Relaxed structures from a DFT study of a proton bound to O at the 180° domain wall on (100) in polar orthorhombic (Pca21) ZrO2

They can include metastable forms and reference structures, such as a clean host or a free molecule. Learned potentials proposed many of the starting structures, and made any amorphous part.

The defect with the wall at one place (HO128Zr64, charge +1), relaxed in r2SCAN+rVV10:
193
Lattice="5.0826 5.0604 0 -5.0826 5.0604 0 0.0006 -0.3005 42.2086" pbc="T T T"
O -1.285 3.883 0.138
O 3.798 3.883 0.138
O -3.86 6.151 0.47
O 1.223 6.151 0.47
Zr -0.171 2.455 1.17
Zr -0.171 7.515 1.17
Zr -2.681 4.826 1.458
Zr 2.402 4.826 1.458
O -1.038 5.932 2.125
O 4.044 5.932 2.126
O 1.118 3.481 2.494
O 1.118 8.542 2.494
O -1.427 3.498 2.765
O -1.427 8.559 2.765
O -3.508 5.896 3.194
O 1.575 5.895 3.195
Zr -0.178 4.869 3.794
Zr 4.904 4.869 3.794
Zr 2.374 2.478 4.099
Zr 2.374 7.538 4.099
O -0.916 1.481 4.702
O -0.917 6.54 4.702
O 1.116 3.862 5.148
O 1.116 8.923 5.148
O -1.43 3.872 5.387
O 3.652 3.872 5.387
O -3.446 6.552 5.873
O 1.637 6.552 5.874
Zr -0.167 2.517 6.425
Zr -0.167 7.578 6.425
Zr -2.703 4.875 6.738
Zr 2.379 4.875 6.738
O -0.892 5.891 7.313
O 4.191 5.89 7.312
O 1.113 3.525 7.804
O 1.113 8.585 7.803
O -1.426 3.517 8.017
O -1.426 8.578 8.018
O -3.422 5.899 8.527
O 1.663 5.898 8.527
Zr -0.169 4.905 9.054
Zr 4.914 4.905 9.053
Zr 2.373 2.539 9.375
Zr 2.373 7.599 9.374
O -0.876 1.546 9.943
O -0.876 6.606 9.943
O -3.97 3.918 10.444
O 1.113 3.919 10.447
O -1.431 3.927 10.648
O 3.651 3.927 10.649
O -3.419 6.619 11.172
O 1.663 6.618 11.171
Zr -0.167 2.563 11.685
Zr -0.165 7.623 11.684
Zr -2.708 4.918 12.006
Zr 2.374 4.918 12.006
O -0.881 0.87 12.576
O -0.88 5.931 12.579
O 1.106 3.567 13.089
O 1.107 8.627 13.082
O -1.432 3.558 13.284
O 3.652 3.56 13.287
O -3.416 5.938 13.808
O 1.666 5.935 13.81
Zr -0.173 4.949 14.317
Zr 4.912 4.948 14.315
Zr 2.366 2.59 14.638
Zr 2.367 7.642 14.638
O -0.877 1.589 15.216
O -0.885 6.646 15.223
O -3.976 3.959 15.709
O 1.107 3.968 15.731
O -1.433 3.969 15.914
O 3.644 3.971 15.933
O 1.649 1.609 16.436
O 1.659 6.658 16.454
Zr -0.172 2.601 16.943
Zr -0.173 7.664 16.955
Zr -2.716 4.974 17.248
Zr 2.365 4.955 17.287
O -0.913 0.929 17.866
O -0.899 5.987 17.872
O 1.105 8.686 18.324
O 1.097 3.602 18.383
O -1.433 3.615 18.542
O 3.65 3.606 18.596
O -3.429 5.98 19.048
O 1.613 5.99 19.094
Zr -0.193 4.987 19.601
Zr 4.915 5.006 19.608
Zr -2.714 2.646 19.828
Zr 2.34 2.61 19.921
O -0.945 1.607 20.496
O -0.924 6.641 20.564
O -4.001 3.932 20.96
O 1.087 4.012 21.04
O -1.465 3.971 21.221
O 3.623 4.002 21.238
O 1.508 1.536 21.614
O 1.594 6.637 21.679
Zr -0.178 2.611 22.254
H 2.123 7.144 22.323
Zr -0.253 7.731 22.27
Zr -2.745 4.981 22.577
Zr 2.332 4.837 22.666
O -1.409 1.3 23.203
O -1.339 6.342 23.266
O 1.24 8.528 23.576
O 1.221 3.44 23.661
O -1.293 3.746 23.873
O 3.775 3.752 23.866
O 1.315 5.944 24.218
O -3.787 5.952 24.211
Zr -2.363 2.281 24.951
Zr -2.391 7.316 24.959
Zr 0.128 4.636 25.244
Zr 0.15 9.694 25.252
O 3.58 5.74 25.843
O -1.528 5.733 25.865
O 1.42 8.345 26.245
O 1.417 3.287 26.265
O -1.12 3.306 26.511
O -1.118 8.365 26.498
O -4.12 5.706 26.927
O 0.96 5.709 26.931
Zr -2.364 4.675 27.581
Zr 2.716 4.675 27.57
Zr 0.167 2.289 27.887
Zr 0.163 7.344 27.884
O -1.633 6.355 28.438
O 3.448 6.354 28.431
O -3.662 3.677 28.898
O 1.423 3.682 28.904
O -1.112 3.674 29.135
O -1.114 8.738 29.13
O 0.904 1.297 29.606
O 0.9 6.36 29.609
Zr -2.379 2.329 30.208
Zr -2.377 7.393 30.209
Zr -4.926 4.688 30.522
Zr 0.158 4.688 30.525
O 3.427 5.699 31.049
O -1.656 5.7 31.05
O 1.42 3.326 31.553
O 1.42 8.387 31.55
O -1.123 3.334 31.77
O -1.122 8.395 31.769
O 0.877 0.651 32.256
O 0.88 5.712 32.258
Zr -2.381 4.713 32.839
Zr 2.702 4.713 32.84
Zr 0.16 2.344 33.158
Zr 0.16 7.404 33.158
O -1.664 6.41 33.687
O 3.419 6.409 33.687
O -3.667 3.731 34.188
O 1.416 3.732 34.189
O -1.122 3.724 34.409
O 3.961 3.724 34.409
O 0.888 1.356 34.893
O 0.888 6.416 34.893
Zr -2.388 2.376 35.476
Zr -2.388 7.436 35.476
Zr -4.925 4.734 35.788
Zr 0.157 4.734 35.788
O -1.643 5.761 36.338
O 3.439 5.761 36.338
O 1.42 3.38 36.822
O 1.42 8.44 36.822
O -1.126 3.39 37.064
O -1.126 8.451 37.064
O 0.909 0.712 37.506
O 0.909 5.772 37.506
Zr -2.384 4.774 38.115
Zr 2.699 4.774 38.115
Zr 0.169 2.382 38.419
Zr 0.169 7.442 38.419
O -1.583 1.355 39.016
O -1.583 6.415 39.016
O -3.666 3.752 39.445
O 1.417 3.753 39.445
O -1.128 3.769 39.718
O 3.955 3.769 39.718
O 1.03 1.317 40.083
O 1.03 6.378 40.083
Zr -2.412 2.425 40.755
Zr 2.67 2.425 40.756
Zr -4.921 4.797 41.043
Zr 0.162 4.797 41.043
O -1.231 1.101 41.739
O -1.231 6.161 41.739
O 1.275 3.368 42.073
O 1.275 8.429 42.073

The defect with the wall at one place (HO128Zr64, charge +1), relaxed in r2SCAN+rVV10:
193
Lattice="5.0826 5.0604 0 -5.0826 5.0604 0 0.0006 -0.3005 42.2086" pbc="T T T"
O -1.284 3.886 0.134
O 3.798 3.886 0.134
O -3.861 6.137 0.483
O 1.222 6.137 0.483
Zr -0.192 2.427 1.164
Zr -0.192 7.488 1.164
Zr -2.696 4.786 1.466
Zr 2.387 4.786 1.466
O -1.042 5.888 2.124
O 4.04 5.888 2.124
O 1.111 3.42 2.496
O 1.111 8.48 2.496
O -1.44 3.444 2.761
O -1.44 8.505 2.761
O -3.515 5.824 3.206
O 1.568 5.824 3.206
Zr -0.183 4.793 3.795
Zr -0.183 9.854 3.795
Zr 2.371 2.405 4.102
Zr 2.371 7.465 4.101
O -0.925 1.396 4.703
O -0.925 6.456 4.703
O 1.106 3.77 5.152
O 1.106 8.83 5.152
O -1.435 3.778 5.388
O 3.648 3.779 5.388
O -3.446 6.454 5.877
O 1.637 6.454 5.877
Zr -0.175 2.406 6.428
Zr -0.175 7.466 6.427
Zr -2.712 4.768 6.741
Zr 2.371 4.768 6.741
O -0.89 5.768 7.315
O 4.193 5.768 7.315
O 1.112 3.397 7.806
O 1.112 8.457 7.806
O -1.432 3.388 8.017
O -1.432 8.449 8.018
O -3.425 5.762 8.532
O 1.658 5.762 8.533
Zr -0.168 4.756 9.056
Zr -0.168 9.817 9.056
Zr 2.375 2.397 9.378
Zr 2.375 7.458 9.378
O -0.88 1.391 9.945
O -0.879 6.452 9.945
O 1.109 3.756 10.452
O 1.109 8.816 10.451
O -1.43 3.764 10.651
O 3.653 3.764 10.652
O -3.413 6.45 11.177
O 1.67 6.449 11.177
Zr -0.169 2.38 11.688
Zr -0.168 7.44 11.688
Zr -2.709 4.742 12.012
Zr 2.373 4.742 12.011
O -0.87 5.736 12.582
O 4.212 5.736 12.58
O 1.111 3.368 13.092
O 1.112 8.428 13.088
O -1.432 3.357 13.284
O -1.43 8.419 13.286
O -3.41 5.729 13.818
O 1.671 5.727 13.82
Zr -0.166 4.729 14.32
Zr -0.164 9.788 14.319
Zr 2.374 2.379 14.642
Zr 2.375 7.433 14.643
O -0.869 1.368 15.215
O -0.874 6.427 15.219
O 1.108 3.733 15.737
O 1.109 8.788 15.722
O -1.428 3.738 15.916
O 3.649 3.741 15.929
O -3.409 6.432 16.453
O 1.681 6.424 16.469
Zr -0.167 2.348 16.945
Zr -0.17 7.41 16.955
Zr -2.707 4.725 17.262
Zr 2.374 4.712 17.292
O -0.86 5.706 17.86
O 4.205 5.711 17.858
O 1.118 8.406 18.342
O 1.109 3.334 18.385
O -1.426 3.336 18.537
O -1.428 8.385 18.571
O -3.4 5.684 19.085
O 1.666 5.697 19.144
Zr -0.173 4.69 19.606
Zr -0.16 9.752 19.602
Zr 2.394 7.437 19.848
Zr 2.351 2.343 19.912
O -0.864 1.327 20.475
O -0.865 6.374 20.513
O 1.091 3.722 21.048
O 1.084 8.705 20.988
O -1.455 3.66 21.206
O 3.62 3.684 21.209
O -3.42 6.38 21.69
O 1.742 6.404 21.769
Zr -0.188 2.257 22.256
Zr -0.286 7.375 22.262
H 2.056 6.96 22.504
Zr -2.733 4.677 22.576
Zr 2.348 4.52 22.659
O -0.942 5.669 23.161
O 4.116 5.653 23.156
O 1.099 8.285 23.586
O 1.082 3.212 23.674
O -1.457 3.253 23.856
O -1.46 8.306 23.86
O 1.532 5.674 24.245
O -3.564 5.671 24.259
Zr -0.16 4.595 24.929
Zr -0.144 9.671 24.93
Zr 2.333 2.218 25.276
Zr 2.359 7.295 25.259
O -1.323 5.928 25.899
O 3.769 5.929 25.893
O -3.844 3.676 26.244
O 1.234 3.681 26.268
O -1.286 3.447 26.502
O -1.286 8.51 26.495
O 1.297 1.189 26.842
O 1.309 6.257 26.84
Zr -2.379 4.885 27.575
Zr 2.703 4.885 27.571
Zr 0.127 2.528 27.875
Zr 0.126 7.582 27.862
O -1.527 1.427 28.488
O -1.53 6.488 28.486
O -3.673 3.878 28.872
O 1.412 3.882 28.884
O -1.125 3.857 29.137
O 3.959 3.855 29.134
O 0.954 1.463 29.56
O 0.949 6.524 29.559
Zr -2.378 2.492 30.2
Zr 2.709 2.496 30.202
Zr -4.926 4.884 30.507
Zr 0.158 4.884 30.511
O -1.634 5.882 31.069
O 3.447 5.881 31.068
O -3.668 3.499 31.525
O 1.416 3.498 31.53
O -1.121 3.501 31.767
O -1.12 8.562 31.767
O 0.9 0.821 32.233
O 0.903 5.883 32.234
Zr -2.383 4.853 32.834
Zr 2.701 4.852 32.836
Zr 0.155 2.491 33.147
Zr 0.155 7.551 33.148
O -1.65 1.477 33.688
O -1.65 6.538 33.688
O -3.666 3.855 34.176
O 1.416 3.856 34.178
O -1.126 3.848 34.407
O 3.957 3.848 34.408
O 0.892 1.47 34.88
O 0.891 6.53 34.88
Zr -2.382 2.478 35.47
Zr 2.7 2.477 35.47
Zr -4.92 4.844 35.781
Zr 0.163 4.844 35.781
O -1.641 5.859 36.335
O 3.442 5.859 36.335
O -3.661 3.472 36.814
O 1.421 3.472 36.814
O -1.119 3.48 37.059
O -1.119 8.541 37.059
O 0.919 0.797 37.499
O 0.919 5.857 37.499
Zr -2.383 4.844 38.11
Zr 2.7 4.844 38.11
Zr 0.17 2.454 38.414
Zr 0.17 7.514 38.414
O -1.577 1.423 39.003
O -1.577 6.483 39.003
O -3.655 3.802 39.444
O 1.427 3.803 39.444
O -1.123 3.828 39.713
O 3.959 3.827 39.713
O 1.033 1.357 40.08
O 1.033 6.418 40.081
Zr -2.399 2.461 40.745
Zr 2.683 2.462 40.745
Zr -4.903 4.821 41.046
Zr 0.18 4.821 41.047
O -1.232 1.113 41.723
O -1.232 6.173 41.723
O 1.272 3.362 42.074
O 1.272 8.423 42.073

The defect with the wall at one place (HO128Zr64, charge +1), relaxed in r2SCAN+rVV10:
193
Lattice="5.0826 5.0604 0 -5.0826 5.0604 0 0.0006 -0.3005 42.2086" pbc="T T T"
O -1.286 3.889 0.139
O 3.796 3.889 0.139
O -3.858 6.16 0.467
O 1.225 6.16 0.467
Zr -0.171 2.461 1.169
Zr -0.172 7.521 1.17
Zr -2.681 4.833 1.457
Zr 2.402 4.834 1.457
O -1.037 5.938 2.125
O 4.046 5.938 2.125
O 1.12 3.487 2.491
O 1.12 8.548 2.491
O -1.426 3.504 2.766
O -1.426 8.564 2.766
O -3.508 5.901 3.193
O 1.575 5.901 3.193
Zr -0.177 4.872 3.794
Zr 4.906 4.872 3.794
Zr 2.377 2.481 4.099
Zr 2.377 7.541 4.099
O -0.915 1.482 4.703
O -0.915 6.543 4.703
O 1.119 3.864 5.148
O 1.119 8.924 5.148
O -1.427 3.873 5.388
O 3.655 3.873 5.388
O -3.443 6.552 5.874
O 1.64 6.553 5.875
Zr -0.165 2.518 6.426
Zr -0.165 7.578 6.426
Zr -2.7 4.875 6.74
Zr 2.382 4.875 6.74
O -0.888 5.89 7.314
O 4.195 5.89 7.314
O 1.117 3.523 7.805
O 1.117 8.584 7.805
O -1.422 3.515 8.018
O -1.423 8.576 8.019
O -3.416 5.896 8.53
O 1.667 5.896 8.53
Zr -0.164 4.902 9.055
Zr 4.919 4.902 9.055
Zr 2.378 2.536 9.377
Zr 2.378 7.597 9.377
O -0.87 1.543 9.945
O -0.87 6.603 9.945
O -3.965 3.914 10.448
O 1.118 3.914 10.449
O -1.426 3.923 10.649
O 3.656 3.923 10.65
O -3.41 6.615 11.177
O 1.672 6.614 11.177
Zr -0.161 2.557 11.687
Zr -0.161 7.617 11.686
Zr -2.702 4.912 12.01
Zr 2.381 4.913 12.009
O -0.87 0.859 12.578
O -0.869 5.92 12.579
O 1.112 3.559 13.092
O 1.113 8.619 13.089
O -1.426 3.547 13.284
O 3.658 3.549 13.286
O -3.403 5.926 13.817
O 1.679 5.923 13.819
Zr -0.165 4.938 14.319
Zr 4.919 4.937 14.318
Zr 2.375 2.582 14.641
Zr 2.376 7.635 14.643
O -0.86 1.585 15.214
O -0.866 6.644 15.218
O -3.969 3.95 15.721
O 1.113 3.956 15.735
O -1.428 3.962 15.912
O 3.649 3.965 15.924
O 1.676 1.603 16.456
O 1.683 6.655 16.47
Zr -0.163 2.589 16.944
Zr -0.166 7.651 16.953
Zr 2.379 4.944 17.29
Zr -2.702 4.957 17.26
O -0.874 0.894 17.852
O -0.859 5.951 17.854
O 1.115 8.659 18.345
O 1.106 3.59 18.386
O -1.425 3.588 18.533
O 3.655 3.577 18.564
O -3.39 5.94 19.091
O 1.677 5.956 19.146
Zr -0.176 4.966 19.604
Zr 4.919 4.965 19.599
Zr -2.689 2.644 19.847
Zr 2.352 2.607 19.911
O -0.846 1.617 20.465
O -0.849 6.667 20.5
O -3.996 3.931 20.992
O 1.092 4.009 21.048
O -1.458 3.955 21.189
O 3.617 3.98 21.191
O 1.682 1.626 21.713
O 1.755 6.702 21.787
Zr -0.184 2.578 22.248
Zr -0.279 7.692 22.256
H 2.07 7.259 22.522
Zr -2.725 4.969 22.573
Zr 2.352 4.813 22.65
O -0.913 0.882 23.121
O -0.889 5.955 23.121
O 1.1 8.591 23.593
O 1.079 3.523 23.68
O -1.459 3.578 23.836
O 3.624 3.568 23.844
O -3.455 5.934 24.318
O 1.636 5.948 24.295
Zr -0.195 4.96 24.92
Zr 4.902 4.984 24.923
Zr -2.739 2.58 25.26
Zr 2.328 2.558 25.276
O -0.97 1.555 25.805
O -0.978 6.609 25.804
O -3.996 3.953 26.248
O 1.085 3.959 26.268
O -1.452 3.956 26.511
O 3.632 3.957 26.506
O 1.481 1.508 26.885
O 1.491 6.575 26.878
Zr -0.161 2.627 27.586
Zr -0.157 7.681 27.573
Zr -2.734 4.983 27.878
Zr 2.347 4.983 27.873
O -1.338 1.291 28.529
O -1.339 6.352 28.526
O 1.238 3.546 28.887
O 1.237 8.608 28.879
O 3.797 3.768 29.147
O -1.288 3.77 29.15
O -3.787 6.031 29.475
O 1.292 6.032 29.471
Zr -2.393 2.332 30.209
Zr -2.39 7.395 30.208
Zr 0.124 4.705 30.502
Zr 0.122 9.766 30.498
O -1.523 5.809 31.13
O 3.558 5.808 31.13
O 1.404 3.353 31.511
O 1.402 8.414 31.507
O -1.134 3.378 31.784
O -1.133 8.439 31.784
O -4.127 5.775 32.191
O 0.958 5.776 32.19
Zr -2.382 4.742 32.836
Zr 2.702 4.741 32.838
Zr 0.151 2.347 33.139
Zr 0.151 7.408 33.139
O -1.628 6.404 33.718
O 3.455 6.403 33.718
O -3.676 3.734 34.156
O 1.406 3.734 34.157
O -1.13 3.731 34.417
O 3.953 3.731 34.417
O 0.913 1.347 34.862
O 0.913 6.408 34.861
Zr -2.391 2.387 35.474
Zr -2.391 7.447 35.474
Zr -4.933 4.75 35.777
Zr 0.15 4.75 35.777
O -1.629 5.785 36.349
O 3.453 5.785 36.349
O -3.672 3.399 36.805
O 1.411 3.399 36.805
O -1.134 3.406 37.068
O -1.134 8.467 37.068
O 0.919 0.735 37.491
O 0.919 5.796 37.491
Zr -2.388 4.788 38.113
Zr 2.694 4.788 38.113
Zr 0.163 2.392 38.413
Zr 0.163 7.452 38.413
O -1.577 1.36 39.02
O -1.577 6.42 39.02
O -3.67 3.758 39.435
O 1.412 3.758 39.435
O -1.133 3.777 39.719
O 3.95 3.777 39.719
O 1.032 1.321 40.075
O 1.032 6.382 40.075
Zr -2.414 2.432 40.754
Zr 2.668 2.432 40.754
Zr -4.924 4.806 41.039
Zr 0.159 4.806 41.039
O -1.231 1.109 41.739
O -1.231 6.17 41.739
O 1.273 3.378 42.068
O 1.272 8.438 42.068
